Relaxed structures: Hf3Co

One point defect at a time was put into Hf3Co: Co vacancy; Hf vacancy (15-fold site); Hf vacancy (14-fold site). The perfect cell has 24 atoms. Its lattice was held, and the atoms relaxed.

A neutral Co vacancy in Hf3Co (Cmcm), 24-atom cell, relaxed in r2SCAN:
{"group": "Amm2", "cell": {"a": 8.781, "b": 9.664, "c": 10.811}, "sites": [["Co", "2b", 0.5, 0, 0.5656], ["Co", "4d", 0, 0.163, 0.6065], ["Co", "4e", 0.5, 0.1682, 0.0629], ["Hf", "2a", 0, 0, 0.4121], ["Hf", "2b", 0.5, 0, 0.2536], ["Hf", "4c", 0.1896, 0, 0.7023], ["Hf", "4c", 0.3141, 0, 0.968], ["Hf", "4d", 0, 0.1717, 0.911], ["Hf", "4e", 0.5, 0.17, 0.7538], ["Hf", "8f", 0.1821, 0.1638, 0.1951], ["Hf", "8f", 0.3083, 0.1686, 0.4685]]}

A neutral Co vacancy in Hf3Co (Cmcm), 24-atom cell, relaxed in PBEsol:
{"group": "Amm2", "cell": {"a": 8.707, "b": 9.576, "c": 10.638}, "sites": [["Co", "2b", 0.5, 0, 0.5634], ["Co", "4d", 0, 0.1631, 0.6086], ["Co", "4e", 0.5, 0.1687, 0.0614], ["Hf", "2a", 0, 0, 0.4128], ["Hf", "2b", 0.5, 0, 0.2538], ["Hf", "4c", 0.1941, 0, 0.7021], ["Hf", "4c", 0.3105, 0, 0.9678], ["Hf", "4d", 0, 0.1702, 0.9115], ["Hf", "4e", 0.5, 0.17, 0.7542], ["Hf", "8f", 0.186, 0.1629, 0.1955], ["Hf", "8f", 0.3042, 0.1681, 0.468]]}

A neutral Co vacancy in Hf3Co (Cmcm), 24-atom cell, relaxed in r2SCAN+rVV10:
{"group": "Amm2", "cell": {"a": 8.744, "b": 9.624, "c": 10.765}, "sites": [["Co", "2b", 0.5, 0, 0.5655], ["Co", "4d", 0, 0.1627, 0.6067], ["Co", "4e", 0.5, 0.1685, 0.0629], ["Hf", "2a", 0, 0, 0.4118], ["Hf", "2b", 0.5, 0, 0.2542], ["Hf", "4c", 0.1906, 0, 0.7024], ["Hf", "4c", 0.3135, 0, 0.9679], ["Hf", "4d", 0, 0.1711, 0.9109], ["Hf", "4e", 0.5, 0.1701, 0.7544], ["Hf", "8f", 0.1826, 0.1633, 0.1949], ["Hf", "8f", 0.3075, 0.1684, 0.4683]]}
